Relaxed structures from a DFT study of Zr(NEtMe)4 adsorbed on 4H-SiC(0001), with one OH on each top Si atom

They can include metastable forms and reference structures, such as a clean host or a free molecule. Learned potentials proposed many of the starting structures, and made any amorphous part.

A slab (C100H76N4O22Si88Zr), relaxed in r2SCAN+rVV10 with the first 66 atoms held:
291
Lattice="14.0911 0 0 -4.026 12.7843 0 0 0 35" pbc="T T F"
H 0 0 5
H 3.02 0.581 5
H 6.039 1.162 5
H 9.059 1.743 5
H 12.078 2.324 5
H 1.007 2.905 5
H 4.026 3.486 5
H 7.046 4.067 5
H 10.065 4.649 5
H -1.006 5.23 5
H 2.013 5.811 5
H 5.033 6.392 5
H 8.052 6.973 5
H 11.072 7.554 5
H 0 8.135 5
H 3.02 8.716 5
H 6.039 9.297 5
H 9.059 9.879 5
H -2.013 10.46 5
H 1.007 11.041 5
H 4.026 11.622 5
H 7.046 12.203 5
C 0 0 6.098
C 3.019 0.581 6.098
C 6.039 1.162 6.098
C 9.059 1.743 6.098
C 12.078 2.324 6.098
C 1.006 2.906 6.098
C 4.026 3.487 6.098
C 7.045 4.068 6.098
C 10.065 4.649 6.098
C -1.006 5.23 6.098
C 2.013 5.811 6.098
C 5.032 6.392 6.098
C 8.052 6.973 6.098
C 11.072 7.554 6.098
C 0 8.136 6.098
C 3.019 8.717 6.098
C 6.039 9.298 6.098
C 9.059 9.879 6.098
C -2.013 10.46 6.098
C 1.006 11.041 6.098
C 4.026 11.622 6.098
C 7.045 12.203 6.098
Si 9.394 0 6.729
Si 12.414 0.581 6.729
Si 1.342 1.162 6.729
Si 4.362 1.743 6.729
Si 7.381 2.324 6.729
Si 10.4 2.906 6.729
Si -0.671 3.487 6.729
Si 2.349 4.068 6.729
Si 5.368 4.649 6.729
Si 8.387 5.23 6.729
Si 11.407 5.811 6.729
Si 0.336 6.392 6.729
Si 3.355 6.973 6.729
Si 6.375 7.554 6.729
Si 9.394 8.136 6.729
Si -1.677 8.717 6.729
Si 1.342 9.298 6.729
Si 4.362 9.879 6.729
Si 7.381 10.46 6.729
Si 10.4 11.041 6.729
Si -0.671 11.622 6.729
Si 2.349 12.203 6.729
C 12.414 0.582 8.615
C 1.343 1.162 8.617
C 4.36 1.745 8.617
C 7.382 2.324 8.615
C 10.4 2.906 8.615
C -0.67 3.486 8.615
C 2.348 4.071 8.618
C 5.368 4.649 8.617
C 8.387 5.231 8.615
C 11.408 5.811 8.615
C 0.335 6.394 8.618
C 3.355 6.973 8.618
C 6.373 7.555 8.616
C 9.394 8.135 8.615
C -1.676 8.717 8.619
C 1.343 9.297 8.619
C 4.36 9.878 8.618
C 7.381 10.459 8.616
C 10.402 11.041 8.618
C -0.669 11.622 8.618
C 2.347 12.203 8.617
C 5.368 12.783 8.616
Si 0 0.001 9.245
Si 3.02 0.581 9.246
Si 6.037 1.163 9.243
Si 9.06 1.742 9.243
Si 12.078 2.325 9.243
Si 1.007 2.905 9.245
Si 4.024 3.489 9.246
Si 7.046 4.067 9.243
Si 10.064 4.65 9.243
Si -1.006 5.229 9.243
Si 5.032 6.392 9.247
Si 8.051 6.974 9.242
Si 11.072 7.554 9.243
Si 6.037 9.297 9.244
Si 9.06 9.878 9.244
Si -2.011 10.46 9.249
Si 4.024 11.622 9.245
Si 7.047 12.202 9.242
Si 2.011 5.815 9.25
Si 0.001 8.137 9.252
Si 3.018 8.715 9.251
Si 1.007 11.039 9.25
C 0 0.003 11.128
C 3.022 0.579 11.129
C 6.037 1.165 11.124
C 9.063 1.741 11.125
C 12.077 2.327 11.125
C 1.01 2.903 11.129
C 4.024 3.491 11.13
C 7.049 4.065 11.125
C 10.062 4.652 11.124
C -1.004 5.226 11.123
C 2.01 5.817 11.136
C 5.034 6.391 11.132
C 8.05 6.976 11.124
C 11.073 7.552 11.123
C 0.001 8.138 11.139
C 3.019 8.712 11.137
C 6.036 9.299 11.127
C 9.063 9.876 11.126
C -2.011 10.462 11.135
C 1.01 11.036 11.136
C 4.023 11.624 11.128
C 7.051 12.2 11.124
Si 7.713 0.586 11.756
Si 10.741 1.157 11.758
Si -0.339 1.748 11.762
Si 2.688 2.321 11.765
Si 5.701 2.909 11.759
Si 8.728 3.482 11.759
Si 11.738 4.072 11.758
Si 0.673 4.646 11.765
Si 3.685 5.235 11.767
Si 6.715 5.807 11.759
Si 9.725 6.397 11.758
Si -1.341 6.967 11.76
Si 1.674 7.558 11.789
Si 4.697 8.133 11.769
Si 7.714 8.72 11.758
Si 10.741 9.292 11.763
Si -0.337 9.88 11.783
Si 2.688 10.453 11.772
Si 5.703 11.046 11.755
Si 8.729 11.617 11.761
Si -2.35 12.207 11.766
Si 0.675 12.78 11.763
C 7.705 0.591 13.645
C 5.695 2.912 13.649
C 11.724 4.073 13.648
C 6.719 5.796 13.649
C 9.712 6.399 13.649
C -1.342 6.954 13.637
C 7.704 8.724 13.648
C 5.697 11.05 13.641
C 0.678 12.773 13.65
C 10.743 1.145 13.65
C -0.35 1.751 13.652
C 2.69 2.312 13.66
C 8.73 3.471 13.652
C 0.674 4.636 13.652
C 3.68 5.236 13.661
C 1.669 7.556 13.698
C 4.699 8.124 13.664
C 10.743 9.281 13.653
C -0.343 9.88 13.685
C 2.694 10.444 13.668
C 8.732 11.605 13.653
C -2.361 12.211 13.658
Si 4.017 11.632 14.246
Si 14.072 0.006 14.263
Si 3.025 0.56 14.265
Si 6.021 1.167 14.257
Si 9.064 1.721 14.255
Si 12.056 2.331 14.258
Si 1.006 2.886 14.263
Si 4.013 3.489 14.258
Si 7.05 4.046 14.257
Si 10.044 4.656 14.258
Si -1.01 5.209 14.253
Si 1.999 5.802 14.292
Si 5.039 6.374 14.251
Si 8.031 6.98 14.258
Si 11.075 7.528 14.254
Si -0.027 8.124 14.305
Si 3.022 8.698 14.304
Si 6.023 9.307 14.253
Si 9.064 9.854 14.26
Si -2.034 10.463 14.272
Si 1.014 11.027 14.279
Si 7.053 12.181 14.256
O 13.936 0.004 15.912
O 3.003 0.438 15.916
O 5.913 1.157 15.909
O 9.04 1.596 15.908
O 11.924 2.325 15.908
O 0.969 2.739 15.912
O 3.926 3.474 15.912
O 7.021 3.929 15.911
O 9.916 4.653 15.908
O -1.042 5.056 15.903
O 1.839 5.684 15.922
O 5.024 6.255 15.899
O 7.901 6.978 15.91
O 11.06 7.405 15.904
O -0.266 7.99 15.903
O 5.914 9.322 15.901
O 9.036 9.728 15.911
O -2.199 10.465 15.917
O 1.023 10.992 15.925
O 3.941 11.657 15.898
O 7.029 12.059 15.909
O 3.019 8.627 15.967
H 3.86 0.655 16.315
H 0.203 0.812 16.314
H 9.889 1.843 16.309
H 6.278 1.961 16.31
H 1.795 3.022 16.333
H 12.287 3.132 16.307
H 4.38 4.235 16.307
H 7.867 4.178 16.314
H -0.199 5.327 16.301
H 10.284 5.457 16.308
H 5.872 6.514 16.295
H -2.148 7.623 16.257
H 8.276 7.78 16.31
H 9.889 9.963 16.311
H 6.297 10.125 16.29
H -1.813 11.252 16.332
H 1.873 11.278 16.294
H 7.88 12.301 16.308
H 4.319 12.476 16.262
H 3.811 9.03 16.37
H 2.514 5.952 16.584
H 0.271 8.247 16.721
H 0.03 10.346 18.037
H 3.204 11.383 18.003
H 4.979 5.226 18.102
H -1.05 6.915 18.062
H 6.324 8.346 18.134
H 1.402 4.621 18.221
H -1.359 9.312 18.216
H 2.972 3.833 18.258
H 5.503 10.723 18.277
N 0.489 8.341 18.398
N 3.03 5.926 18.527
C -0.36 9.514 18.629
H 1.925 10.363 18.631
C 2.377 4.639 18.71
H 0.427 6.249 18.723
H 4.886 6.855 18.694
C 4.455 5.853 18.839
C -0.232 7.122 18.764
Zr 2.534 7.953 18.827
N 3.869 9.522 18.769
C 2.969 10.665 18.795
C 5.221 9.974 19.036
C 6.274 8.885 19.081
H 7.254 9.332 19.26
H 2.23 4.378 19.766
H -0.653 7.161 19.775
H 2.999 11.2 19.757
H 6.08 8.175 19.889
H 5.229 10.519 19.996
C -0.484 9.921 20.095
C 4.805 5.362 20.241
H -1.148 10.784 20.193
H 4.528 4.316 20.378
H 5.883 5.439 20.401
H 0.489 10.186 20.514
H -0.897 9.116 20.706
H 1.322 6.133 20.876
N 2.43 7.924 20.888
H 4.299 5.961 20.999
H 3.194 9.828 21.261
C 1.709 6.873 21.578
C 2.924 8.928 21.816
H 4.977 8.263 21.971
H 0.853 7.276 22.142
H 2.34 6.326 22.294
H 2.112 9.218 22.505
C 4.137 8.487 22.632
H 3.928 7.597 23.228
H 4.444 9.279 23.318

A slab (C100H76N4O22Si88Zr), relaxed in r2SCAN+rVV10 with the first 66 atoms held:
291
Lattice="14.0911 0 0 -4.026 12.7843 0 0 0 35" pbc="T T F"
H 0 0 5
H 3.02 0.581 5
H 6.039 1.162 5
H 9.059 1.743 5
H 12.078 2.324 5
H 1.007 2.905 5
H 4.026 3.486 5
H 7.046 4.067 5
H 10.065 4.649 5
H -1.006 5.23 5
H 2.013 5.811 5
H 5.033 6.392 5
H 8.052 6.973 5
H 11.072 7.554 5
H 0 8.135 5
H 3.02 8.716 5
H 6.039 9.297 5
H 9.059 9.879 5
H -2.013 10.46 5
H 1.007 11.041 5
H 4.026 11.622 5
H 7.046 12.203 5
C 0 0 6.098
C 3.019 0.581 6.098
C 6.039 1.162 6.098
C 9.059 1.743 6.098
C 12.078 2.324 6.098
C 1.006 2.906 6.098
C 4.026 3.487 6.098
C 7.045 4.068 6.098
C 10.065 4.649 6.098
C -1.006 5.23 6.098
C 2.013 5.811 6.098
C 5.032 6.392 6.098
C 8.052 6.973 6.098
C 11.072 7.554 6.098
C 0 8.136 6.098
C 3.019 8.717 6.098
C 6.039 9.298 6.098
C 9.059 9.879 6.098
C -2.013 10.46 6.098
C 1.006 11.041 6.098
C 4.026 11.622 6.098
C 7.045 12.203 6.098
Si 9.394 0 6.729
Si 12.414 0.581 6.729
Si 1.342 1.162 6.729
Si 4.362 1.743 6.729
Si 7.381 2.324 6.729
Si 10.4 2.906 6.729
Si -0.671 3.487 6.729
Si 2.349 4.068 6.729
Si 5.368 4.649 6.729
Si 8.387 5.23 6.729
Si 11.407 5.811 6.729
Si 0.336 6.392 6.729
Si 3.355 6.973 6.729
Si 6.375 7.554 6.729
Si 9.394 8.136 6.729
Si -1.677 8.717 6.729
Si 1.342 9.298 6.729
Si 4.362 9.879 6.729
Si 7.381 10.46 6.729
Si 10.4 11.041 6.729
Si -0.671 11.622 6.729
Si 2.349 12.203 6.729
C 9.395 -0.001 8.617
C 12.413 0.582 8.617
C 1.343 1.161 8.617
C 4.361 1.744 8.617
C 7.382 2.324 8.616
C 10.4 2.906 8.617
C -0.67 3.486 8.617
C 2.348 4.068 8.617
C 5.369 4.648 8.617
C 8.387 5.231 8.617
C 11.408 5.81 8.617
C 0.335 6.393 8.617
C 3.356 6.972 8.617
C 6.374 7.555 8.617
C 9.395 8.134 8.617
C -1.678 8.717 8.617
C 1.343 9.297 8.617
C 4.361 9.88 8.617
C 7.382 10.459 8.616
C 10.4 11.042 8.616
C -0.67 11.622 8.617
C 2.348 12.204 8.616
Si -0.001 0.001 9.245
Si 3.02 0.58 9.246
Si 6.038 1.163 9.245
Si 9.06 1.742 9.245
Si 12.077 2.325 9.246
Si 1.008 2.904 9.247
Si 4.025 3.487 9.246
Si 7.047 4.066 9.245
Si 10.064 4.65 9.246
Si -1.005 5.228 9.246
Si 2.012 5.811 9.246
Si 5.033 6.391 9.245
Si 8.051 6.974 9.245
Si 11.073 7.553 9.245
Si -0.001 8.136 9.245
Si 3.02 8.715 9.245
Si 6.038 9.298 9.245
Si 9.059 9.877 9.245
Si -2.014 10.461 9.245
Si 1.008 11.04 9.245
Si 4.025 11.623 9.245
Si 7.046 12.202 9.245
C 14.089 0.003 11.128
C 3.023 0.578 11.13
C 6.038 1.165 11.127
C 9.062 1.74 11.129
C 12.076 2.327 11.129
C 1.01 2.902 11.13
C 4.024 3.489 11.13
C 7.05 4.064 11.128
C 10.063 4.651 11.129
C -1.002 5.226 11.13
C 2.011 5.813 11.13
C 5.036 6.388 11.128
C 8.05 6.976 11.128
C 11.075 7.55 11.129
C -0.002 8.138 11.128
C 3.023 8.713 11.127
C 6.037 9.3 11.128
C 9.062 9.874 11.127
C -2.015 10.463 11.127
C 1.01 11.037 11.127
C 4.024 11.624 11.128
C 7.049 12.199 11.127
Si 7.713 0.585 11.764
Si 10.741 1.157 11.763
Si -0.339 1.747 11.765
Si 2.688 2.32 11.769
Si 5.701 2.909 11.763
Si 8.728 3.481 11.764
Si 11.739 4.071 11.765
Si 0.675 4.642 11.768
Si 3.687 5.234 11.764
Si 6.715 5.805 11.763
Si 9.726 6.396 11.764
Si -1.338 6.967 11.764
Si 1.674 7.558 11.762
Si 4.701 8.13 11.763
Si 7.713 8.72 11.763
Si 10.74 9.293 11.763
Si -0.339 9.883 11.762
Si 2.688 10.454 11.763
Si 5.7 11.044 11.763
Si 8.727 11.616 11.762
Si -2.353 12.207 11.763
Si 0.676 12.779 11.762
C 7.703 0.588 13.655
C 10.743 1.145 13.654
C -0.349 1.751 13.655
C 2.691 2.309 13.665
C 5.691 2.912 13.653
C 8.731 3.47 13.656
C 11.73 4.076 13.656
C 0.678 4.63 13.662
C 3.677 5.238 13.655
C 6.718 5.794 13.654
C 9.716 6.399 13.655
C -1.335 6.956 13.656
C 1.664 7.562 13.652
C 4.704 8.119 13.654
C 7.702 8.724 13.655
C 10.743 9.282 13.654
C -0.35 9.888 13.653
C 2.691 10.443 13.655
C 5.689 11.048 13.655
C 8.729 11.604 13.651
C -2.363 12.21 13.654
C 0.68 12.767 13.652
Si 14.068 0.005 14.261
Si 3.026 0.556 14.261
Si 6.019 1.167 14.263
Si 9.063 1.72 14.265
Si 12.057 2.33 14.264
Si 1.01 2.881 14.278
Si 4.008 3.493 14.267
Si 7.05 4.044 14.264
Si 10.046 4.654 14.266
Si -1.002 5.207 14.271
Si 1.992 5.817 14.262
Si 5.038 6.37 14.261
Si 8.031 6.978 14.264
Si 11.075 7.532 14.263
Si -0.021 8.142 14.258
Si 3.023 8.693 14.262
Si 6.018 9.303 14.264
Si 9.062 9.856 14.263
Si -2.034 10.466 14.264
Si 1.011 11.018 14.264
Si 4.006 11.627 14.264
Si 7.05 12.18 14.263
O 3.009 0.415 15.907
O 5.892 1.153 15.912
O 9.035 1.595 15.914
O 11.921 2.325 15.913
O 0.926 2.738 15.919
O 3.905 3.487 15.913
O 7.019 3.922 15.913
O 9.917 4.647 15.915
O -1.059 5.077 15.917
O 1.864 5.818 15.91
O 5.019 6.251 15.911
O 7.903 6.969 15.913
O 11.036 7.415 15.912
O -0.149 8.134 15.904
O 2.994 8.567 15.913
O 5.889 9.293 15.913
O 9.033 9.735 15.912
O -2.162 10.454 15.913
O 0.985 10.893 15.913
O 3.879 11.616 15.913
O 7.024 12.057 15.912
O 9.906 12.773 15.908
H 3.857 0.651 16.315
H 0.173 0.801 16.323
H 9.88 1.84 16.323
H 6.252 1.954 16.326
H 12.274 3.136 16.314
H 7.862 4.169 16.324
H 4.325 4.261 16.322
H 10.279 5.449 16.324
H 5.863 6.506 16.315
H 2.229 6.626 16.307
H -2.222 7.688 16.329
H 8.272 7.767 16.323
H 3.837 8.819 16.323
H 0.231 8.921 16.324
H 9.877 9.983 16.322
H 6.254 10.092 16.324
H 1.829 11.137 16.322
H -1.792 11.252 16.324
H 7.872 12.3 16.317
H 4.241 12.417 16.324
H 1.692 3.009 16.449
H -0.247 5.32 16.391
H 1.716 0.888 17.887
H 3.088 5.227 17.972
H -1.152 6.956 18.025
H -0.508 2.062 18.112
H 3.868 2.063 18.122
H 1.284 7.522 18.211
H 12.072 4.652 18.253
H 3.569 6.887 18.325
H 13.533 0.4 18.705
H 4.653 5.543 18.729
C 3.597 5.859 18.717
C 1.387 1.319 18.845
H 0.243 8.815 18.814
C -0.126 1.387 18.881
C -0.624 6.856 18.986
C 0.571 7.788 18.994
C 3.477 2.407 19.091
N 2.033 2.602 19.059
C 12.57 4.673 19.234
N -0.298 5.459 19.213
H 4.001 3.334 19.337
H 12.766 3.639 19.528
H 1.731 0.607 19.617
H 3.763 1.659 19.848
H -1.345 7.186 19.755
H -0.478 1.733 19.857
Zr 1.393 4.44 19.868
H 11.849 5.082 19.959
N 2.968 5.747 20.015
H 1.095 7.758 19.951
H 3.58 7.647 20.621
C 3.593 6.608 20.993
H 4.66 6.345 21.098
H 0.685 1.177 21.817
N 0.853 3.957 21.784
H 2.578 2.792 21.911
H -0.726 5.303 22.035
C 2.919 6.551 22.35
H 1.867 6.836 22.276
C 1.667 2.982 22.494
C -0.204 4.523 22.593
C 0.974 1.647 22.758
H 2.959 5.543 22.765
H -0.953 3.78 22.9
H 3.41 7.233 23.046
H 1.642 0.966 23.29
H 0.077 1.774 23.366
H 2.002 3.412 23.452
H 0.199 4.978 23.511

A slab (C100H76N4O22Si88Zr), relaxed in r2SCAN+rVV10 with the first 66 atoms held:
291
Lattice="14.0911 0 0 -4.026 12.7843 0 0 0 35" pbc="T T F"
H 0 0 5
H 3.02 0.581 5
H 6.039 1.162 5
H 9.059 1.743 5
H 12.078 2.324 5
H 1.007 2.905 5
H 4.026 3.486 5
H 7.046 4.067 5
H 10.065 4.649 5
H -1.006 5.23 5
H 2.013 5.811 5
H 5.033 6.392 5
H 8.052 6.973 5
H 11.072 7.554 5
H 0 8.135 5
H 3.02 8.716 5
H 6.039 9.297 5
H 9.059 9.879 5
H -2.013 10.46 5
H 1.007 11.041 5
H 4.026 11.622 5
H 7.046 12.203 5
C 0 0 6.098
C 3.019 0.581 6.098
C 6.039 1.162 6.098
C 9.059 1.743 6.098
C 12.078 2.324 6.098
C 1.006 2.906 6.098
C 4.026 3.487 6.098
C 7.045 4.068 6.098
C 10.065 4.649 6.098
C -1.006 5.23 6.098
C 2.013 5.811 6.098
C 5.032 6.392 6.098
C 8.052 6.973 6.098
C 11.072 7.554 6.098
C 0 8.136 6.098
C 3.019 8.717 6.098
C 6.039 9.298 6.098
C 9.059 9.879 6.098
C -2.013 10.46 6.098
C 1.006 11.041 6.098
C 4.026 11.622 6.098
C 7.045 12.203 6.098
Si 9.394 0 6.729
Si 12.414 0.581 6.729
Si 1.342 1.162 6.729
Si 4.362 1.743 6.729
Si 7.381 2.324 6.729
Si 10.4 2.906 6.729
Si -0.671 3.487 6.729
Si 2.349 4.068 6.729
Si 5.368 4.649 6.729
Si 8.387 5.23 6.729
Si 11.407 5.811 6.729
Si 0.336 6.392 6.729
Si 3.355 6.973 6.729
Si 6.375 7.554 6.729
Si 9.394 8.136 6.729
Si -1.677 8.717 6.729
Si 1.342 9.298 6.729
Si 4.362 9.879 6.729
Si 7.381 10.46 6.729
Si 10.4 11.041 6.729
Si -0.671 11.622 6.729
Si 2.349 12.203 6.729
C 9.395 -0.001 8.617
C 12.413 0.582 8.616
C 1.343 1.161 8.617
C 4.361 1.744 8.617
C 7.381 2.323 8.617
C 10.4 2.906 8.617
C -0.67 3.486 8.617
C 2.348 4.069 8.617
C 5.369 4.648 8.617
C 8.387 5.23 8.617
C 11.408 5.81 8.617
C 0.335 6.393 8.617
C 3.356 6.972 8.617
C 6.374 7.555 8.617
C 9.395 8.135 8.616
C -1.678 8.717 8.617
C 1.343 9.297 8.617
C 4.361 9.879 8.617
C 7.381 10.459 8.616
C 10.4 11.042 8.617
C -0.67 11.621 8.617
C 2.347 12.204 8.617
Si -0.001 0.001 9.245
Si 3.021 0.58 9.245
Si 6.038 1.163 9.246
Si 9.059 1.742 9.245
Si 12.077 2.326 9.245
Si 1.008 2.904 9.245
Si 4.025 3.488 9.246
Si 7.046 4.066 9.246
Si 10.064 4.65 9.245
Si -1.006 5.229 9.245
Si 2.012 5.812 9.246
Si 5.033 6.391 9.246
Si 8.051 6.974 9.245
Si 11.072 7.553 9.245
Si -0.001 8.137 9.247
Si 3.02 8.715 9.246
Si 6.038 9.298 9.245
Si 9.059 9.877 9.245
Si -2.013 10.46 9.247
Si 1.007 11.039 9.247
Si 4.024 11.623 9.245
Si 7.047 12.202 9.244
C -0.002 0.003 11.127
C 3.024 0.578 11.128
C 6.037 1.165 11.129
C 9.062 1.74 11.128
C 12.076 2.327 11.128
C 1.01 2.901 11.128
C 4.024 3.489 11.129
C 7.049 4.064 11.129
C 10.063 4.651 11.129
C -1.004 5.227 11.128
C 2.011 5.813 11.129
C 5.036 6.389 11.13
C 8.05 6.975 11.128
C 11.075 7.55 11.128
C -0.002 8.139 11.131
C 3.023 8.712 11.129
C 6.037 9.3 11.128
C 9.062 9.875 11.127
C -2.014 10.462 11.131
C 1.009 11.037 11.13
C 4.023 11.624 11.128
C 7.05 12.2 11.126
Si 7.713 0.585 11.763
Si 10.741 1.157 11.762
Si -0.339 1.747 11.763
Si 2.689 2.319 11.764
Si 5.7 2.909 11.764
Si 8.727 3.481 11.764
Si 11.739 4.072 11.764
Si 0.674 4.643 11.762
Si 3.687 5.233 11.764
Si 6.715 5.806 11.764
Si 9.726 6.396 11.764
Si -1.338 6.968 11.765
Si 1.674 7.558 11.766
Si 4.7 8.131 11.766
Si 7.713 8.72 11.762
Si 10.74 9.291 11.762
Si -0.338 9.882 11.771
Si 2.687 10.453 11.764
Si 5.701 11.045 11.76
Si 8.728 11.617 11.762
Si -2.352 12.208 11.762
Si 0.675 12.779 11.766
C 5.692 11.049 13.648
C 7.703 0.588 13.654
C 10.743 1.146 13.654
C -0.35 1.751 13.654
C 2.691 2.308 13.657
C 5.69 2.912 13.656
C 8.73 3.469 13.656
C 11.728 4.075 13.655
C 0.676 4.631 13.652
C 3.678 5.237 13.656
C 6.717 5.794 13.655
C 9.714 6.4 13.656
C -1.335 6.957 13.656
C 1.665 7.561 13.657
C 4.703 8.121 13.661
C 7.703 8.724 13.652
C 10.741 9.279 13.651
C -0.348 9.886 13.669
C 2.689 10.441 13.654
C 8.731 11.605 13.654
C -2.363 12.213 13.651
C 0.678 12.768 13.658
Si 14.07 0.006 14.263
Si 3.023 0.557 14.264
Si 6.02 1.167 14.265
Si 9.063 1.719 14.265
Si 12.057 2.33 14.264
Si 1.01 2.883 14.264
Si 4.006 3.491 14.266
Si 7.05 4.045 14.265
Si 10.043 4.654 14.265
Si -1.003 5.207 14.264
Si 1.991 5.813 14.261
Si 5.037 6.37 14.264
Si 8.03 6.98 14.265
Si 11.075 7.531 14.264
Si -0.019 8.137 14.272
Si 3.022 8.694 14.271
Si 6.02 9.306 14.263
Si 9.062 9.855 14.263
Si -2.039 10.467 14.258
Si 1.014 11.021 14.278
Si 4.007 11.624 14.252
Si 7.05 12.181 14.259
O 13.942 0.001 15.913
O 2.992 0.431 15.914
O 5.897 1.16 15.916
O 9.039 1.595 15.914
O 11.93 2.321 15.913
O 0.979 2.757 15.913
O 3.883 3.478 15.915
O 7.02 3.918 15.914
O 9.916 4.646 15.914
O -1.032 5.08 15.913
O 1.861 5.784 15.908
O 5.014 6.248 15.913
O 7.899 6.971 15.914
O 11.05 7.407 15.914
O -0.154 8.081 15.918
O 2.95 8.56 15.917
O 5.912 9.312 15.91
O 9.035 9.731 15.912
O -2.202 10.47 15.9
O 0.994 10.918 15.926
O 3.881 11.595 15.896
O 7.024 12.057 15.91
H 3.836 0.679 16.323
H 0.206 0.808 16.318
H 9.883 1.849 16.321
H 6.261 1.963 16.32
H 1.819 3.013 16.326
H 12.293 3.123 16.321
H 7.861 4.17 16.326
H 4.256 4.273 16.328
H -0.189 5.333 16.321
H 10.276 5.448 16.323
H 5.85 6.522 16.324
H 2.236 6.571 16.335
H -2.185 7.622 16.318
H 8.254 7.774 16.327
H 9.884 9.971 16.316
H 6.29 10.115 16.305
H 1.831 11.174 16.349
H -1.834 11.265 16.316
H 7.873 12.297 16.315
H 4.281 12.365 16.328
H 0.292 8.792 16.404
H 3.741 8.842 16.401
H 3.635 6.605 17.956
H -1.433 9.158 17.951
H 7.655 0.268 18.05
H -0.511 10.639 18.054
H 4.875 10.799 18.164
H 5.913 8.509 18.285
H 5.136 0.194 18.404
H 1.967 7.004 18.389
H 5.869 12.202 18.579
H 5.791 6.793 18.688
C -0.92 9.823 18.659
C 2.985 6.924 18.781
C 5.009 11.606 18.889
C 3.757 12.459 18.97
H -0.637 7.174 19.138
C 5.867 7.798 19.111
H -2.718 10.947 19.09
N 2.574 11.666 19.215
N 0.189 9.118 19.274
N 3.399 8.189 19.356
C 1.39 12.495 19.351
H 2.992 6.115 19.531
C -1.957 10.382 19.633
H 6.806 7.847 19.668
H 0.524 11.897 19.672
H 7.899 0.42 19.776
Zr 2.099 9.742 19.78
C -0.215 7.865 19.885
H 5.238 11.161 19.86
C 4.686 8.101 20.029
H 5.553 0.501 20.105
H -2.466 9.589 20.182
H 0.645 7.357 20.335
H -1.492 11.049 20.364
H 4.867 9.047 20.552
H -0.959 7.992 20.683
H 4.641 7.325 20.814
N 2.233 9.834 21.84
H 2.29 7.743 22.032
H 1.885 11.882 22.025
H 4.335 11.602 22.222
C 2.284 11.056 22.623
C 2.303 8.64 22.658
C 3.691 11.431 23.087
H 3.222 8.59 23.258
H 1.453 8.572 23.355
H 1.622 10.964 23.499
H 4.137 10.64 23.692
H 3.675 12.343 23.689
